Relaxed surfaces of Ga7P7Cl3H3 (Pmn21)

Miller indices refer to the conventional cell with roughly a = 3.9 Å, b = 37.6 Å, c = 5.4 Å. A slab's termination, or an adsorbate's site, needn't be the most stable one. Unless it was free, the lattice is the bulk crystal's, which may come from another functional.

A (010) slab (6 Cl, 14 Ga, 6 H and 14 P atoms), relaxed in r2SCAN+rVV10 with the first 28 atoms held:
40
Lattice="3.8635 0 0 0 5.4377 0 0 0 49.5065" pbc="T T F"
P 1.932 4.056 12.554
Ga 0 5.405 12.553
P 0 1.392 14.429
Ga 1.932 2.719 14.492
H 0 0.573 15.578
Cl 1.932 4.051 16.222
Cl 0 1.332 18.207
H 1.932 3.292 18.851
Ga 0 0 19.937
P 1.932 4.11 20
P 0 1.337 21.875
Ga 1.932 2.686 21.876
P 1.932 4.056 23.791
Ga 0 5.405 23.79
P 0 1.392 25.665
Ga 1.932 2.719 25.729
H 0 0.573 26.815
Cl 1.932 4.051 27.459
Cl 0 1.332 29.442
H 1.932 3.291 30.088
Ga 0 0 31.172
P 1.932 4.11 31.237
P 0 1.337 33.111
Ga 1.932 2.685 33.113
P 1.932 4.056 35.028
Ga 0 5.411 35.031
Ga 1.932 2.693 36.948
P 0 1.337 36.951
Cl 0 1.274 6.937
H 1.932 3.3 7.612
Ga 0 0.005 8.701
P 1.932 4.111 8.767
P 0 1.338 10.64
Ga 1.932 2.685 10.639
P 1.932 4.056 38.867
Ga 0 5.402 38.866
P 0 1.392 40.739
Ga 1.932 2.724 40.806
H 0 0.58 41.893
Cl 1.932 3.993 42.569

A (010) slab (6 Cl, 14 Ga, 6 H and 14 P atoms), relaxed in r2SCAN+rVV10:
40
Lattice="3.8635 0 0 0 5.4377 0 0 0 49.5053" pbc="T T F"
Cl 0 1.287 6.938
H 1.932 3.3 7.611
Ga 0 0.011 8.696
P 1.932 4.117 8.762
P 0 1.341 10.637
Ga 1.932 2.689 10.633
P 1.932 4.059 12.548
Ga 0 5.408 12.55
P 0 1.395 14.424
Ga 1.932 2.722 14.486
H 0 0.579 15.575
Cl 1.932 4.053 16.217
Cl 0 1.331 18.207
H 1.932 3.292 18.85
Ga 0 5.436 19.937
P 1.932 4.109 20.001
P 0 1.335 21.875
Ga 1.932 2.684 21.876
P 1.932 4.054 23.791
Ga 0 5.41 23.795
P 0 1.335 25.714
Ga 1.932 2.691 25.71
P 1.932 4.054 27.63
Ga 0 5.403 27.629
P 0 1.39 29.505
Ga 1.932 2.718 29.568
H 0 0.573 30.655
Cl 1.932 4.049 31.298
Cl 0 1.334 33.289
H 1.932 3.298 33.93
Ga 0 0.003 35.02
P 1.932 4.114 35.081
P 0 1.34 36.958
Ga 1.932 2.689 36.956
P 1.932 4.06 38.869
Ga 0 5.408 38.872
P 0 1.398 40.743
Ga 1.932 2.73 40.809
H 0 0.581 41.894
Cl 1.932 4.006 42.568

A (010) slab (12 Cl, 28 Ga, 12 H and 28 P atoms), relaxed in r2SCAN+rVV10 with the first 44 atoms held:
80
Lattice="3.8635 0 0 0 5.4377 0 0 0 87.0548" pbc="T T F"
P 1.932 4.056 23.791
Ga 0 5.411 23.794
P 0 1.337 25.714
Ga 1.932 2.693 25.711
P 1.932 4.056 27.631
Ga 0 5.404 27.629
P 0 1.391 29.505
Ga 1.932 2.719 29.57
H 0 0.572 30.654
Cl 1.932 4.051 31.3
Cl 0 1.332 33.283
H 1.932 3.292 33.927
Ga 0 0 35.013
P 1.932 4.11 35.077
P 0 1.337 36.951
Ga 1.932 2.686 36.952
P 1.932 4.056 38.867
Ga 0 5.405 38.866
P 0 1.392 40.742
Ga 1.932 2.719 40.805
H 0 0.573 41.891
Cl 1.932 4.051 42.535
Cl 0 1.332 44.519
H 1.932 3.292 45.164
Ga 0 0 46.25
P 1.932 4.11 46.313
P 0 1.337 48.188
Ga 1.932 2.686 48.189
P 1.932 4.056 50.103
Ga 0 5.405 50.103
P 0 1.392 51.978
Ga 1.932 2.719 52.042
H 0 0.573 53.127
Cl 1.932 4.051 53.772
Cl 0 1.332 55.755
H 1.932 3.291 56.401
Ga 0 0 57.485
P 1.932 4.11 57.55
P 0 1.337 59.424
Ga 1.932 2.685 59.426
P 1.932 4.056 61.341
Ga 0 5.411 61.344
P 0 1.337 63.263
Ga 1.932 2.693 63.26
Cl 0 1.287 6.938
H 1.932 3.3 7.611
Ga 0 0.011 8.696
P 1.932 4.117 8.762
P 0 1.341 10.637
Ga 1.932 2.689 10.633
P 1.932 4.059 12.548
Ga 0 5.408 12.55
P 0 1.395 14.424
Ga 1.932 2.722 14.486
H 0 0.579 15.575
Cl 1.932 4.053 16.217
Cl 0 1.331 18.207
H 1.932 3.292 18.85
Ga 0 5.436 19.937
P 1.932 4.109 20.001
P 0 1.335 21.875
Ga 1.932 2.684 21.876
P 1.932 4.054 65.179
Ga 0 5.403 65.178
P 0 1.39 67.054
Ga 1.932 2.718 67.118
H 0 0.573 68.204
Cl 1.932 4.049 68.848
Cl 0 1.334 70.838
H 1.932 3.298 71.48
Ga 0 0.003 72.569
P 1.932 4.114 72.631
P 0 1.34 74.507
Ga 1.932 2.689 74.505
P 1.932 4.06 76.418
Ga 0 5.408 76.422
P 0 1.398 78.293
Ga 1.932 2.73 78.359
H 0 0.581 79.444
Cl 1.932 4.006 80.117

A (010) slab (12 Cl, 28 Ga, 12 H and 28 P atoms), relaxed in r2SCAN+rVV10 with the first 44 atoms held:
80
Lattice="3.8635 0 0 0 5.4377 0 0 0 87.056" pbc="T T F"
P 1.932 4.056 23.791
Ga 0 5.405 23.79
P 0 1.392 25.665
Ga 1.932 2.719 25.729
H 0 0.573 26.815
Cl 1.932 4.051 27.459
Cl 0 1.332 29.442
H 1.932 3.291 30.088
Ga 0 0 31.172
P 1.932 4.11 31.237
P 0 1.337 33.111
Ga 1.932 2.685 33.113
P 1.932 4.056 35.028
Ga 0 5.411 35.031
Ga 1.932 2.693 36.948
P 0 1.337 36.951
P 1.932 4.056 38.868
Ga 0 5.404 38.865
P 0 1.391 40.742
Ga 1.932 2.719 40.807
H 0 0.572 41.89
Cl 1.932 4.051 42.536
Cl 0 1.332 44.519
H 1.932 3.292 45.164
Ga 0 0 46.25
P 1.932 4.11 46.313
P 0 1.337 48.188
Ga 1.932 2.686 48.189
P 1.932 4.056 50.103
Ga 0 5.405 50.103
P 0 1.392 51.978
Ga 1.932 2.719 52.042
H 0 0.573 53.128
Cl 1.932 4.051 53.772
Cl 0 1.332 55.756
H 1.932 3.292 56.4
Ga 0 0 57.486
P 1.932 4.11 57.55
P 0 1.337 59.425
Ga 1.932 2.686 59.425
P 1.932 4.056 61.34
Ga 0 5.405 61.339
P 0 1.392 63.215
Ga 1.932 2.719 63.278
Cl 0 1.274 6.937
H 1.932 3.3 7.612
Ga 0 0.005 8.701
P 1.932 4.111 8.767
P 0 1.338 10.64
Ga 1.932 2.685 10.639
P 1.932 4.056 12.554
Ga 0 5.405 12.553
P 0 1.392 14.429
Ga 1.932 2.719 14.492
H 0 0.573 15.578
Cl 1.932 4.051 16.222
Cl 0 1.332 18.207
H 1.932 3.292 18.851
Ga 0 0 19.937
P 1.932 4.11 20
P 0 1.337 21.875
Ga 1.932 2.686 21.876
H 0 0.573 64.364
Cl 1.932 4.051 65.009
Cl 0 1.332 66.991
H 1.932 3.291 67.638
Ga 0 0 68.721
P 1.932 4.11 68.786
P 0 1.337 70.66
Ga 1.932 2.685 70.663
P 1.932 4.056 72.577
Ga 0 5.411 72.58
P 0 1.337 74.5
Ga 1.932 2.693 74.497
P 1.932 4.056 76.416
Ga 0 5.402 76.415
P 0 1.392 78.288
Ga 1.932 2.724 78.356
H 0 0.58 79.442
Cl 1.932 3.993 80.119
